Tetragonal K2MgTiTe4 from first principles

This crystal was built from K2MgSnTe4 (I-42m; itself a constructed crystal) by replacing Sn by Ti.

HSE06: hybrid DFT (our DFT code), gave the structure
r2SCAN: meta-GGA DFT (our DFT code), relaxed for itself
PET-OMAD-S: machine-learned potential, relaxed for itself
SCAN: meta-GGA DFT (GPAW), at the HSE06 geometry

Computing times, on virtual CPUs of a shared AMD EPYC server
Method | k-points | One run
HSE06 (our DFT code) | 4×4×4 | 2.4 min on 2 CPUs
r2SCAN (our DFT code) | 4×4×4 | 1.9 min on 1 CPU
SCAN (GPAW) | 4×4×4 | not given
B3PW91 (VASP) | 2×2×2 | not given
PET-OMAD-S | n/a | under 1 s on 1 CPU
One run is the wall time to compute the 8-atom cell from scratch, at fixed geometry with those k-points, plus any analysis of its bands, orbitals and charges, which differs between methods. Semilocal runs correct the energies, forces and stresses of B3PW91 (VASP) for a coarse k-mesh, and a single run's time leaves them out.

Spin-orbit coupling is left out of the properties listed below, though the crystal holds Te.

Tetragonal, I-42m (No. 121), with a = 8.760 Å, c = 7.144 Å
Mg 2a (0, 0, 0)
K 4c (0, 1/2, 0)
Ti 2b (0, 0, 1/2)
Te 8i (0.334, 0.334, 0.228)

Mg has 4 Te at 2.83 Å; Ti has 4 Te at 2.62 Å.

Property | Method and value
Band gap (eV) | HSE06 gives 2.02, r2SCAN gives 1.41, SCAN gives 1.45
Formation energy (eV/atom) | HSE06 gives −1.007, r2SCAN gives −1.063, PET-OMAD-S gives −0.836
Volume per atom (Å³) | HSE06 gives 34.26, r2SCAN gives 34.18, PET-OMAD-S gives 32.29
Bulk modulus (GPa) | PET-OMAD-S gives 20
Harmonic-mean electron mass (m_e) | r2SCAN gives 1.224
Harmonic-mean hole mass (m_e) | r2SCAN gives 0.83
Shear modulus (GPa) | PET-OMAD-S gives 11
Debye temperature from elasticity (K) | PET-OMAD-S gives 166
Highest TO phonon at Γ (cm⁻¹) | HSE06 gives 292, r2SCAN gives 291, PET-OMAD-S gives 287

In HSE06 the gap is direct.

At 0 K, HSE06 finds no imaginary vibration at the zone centre.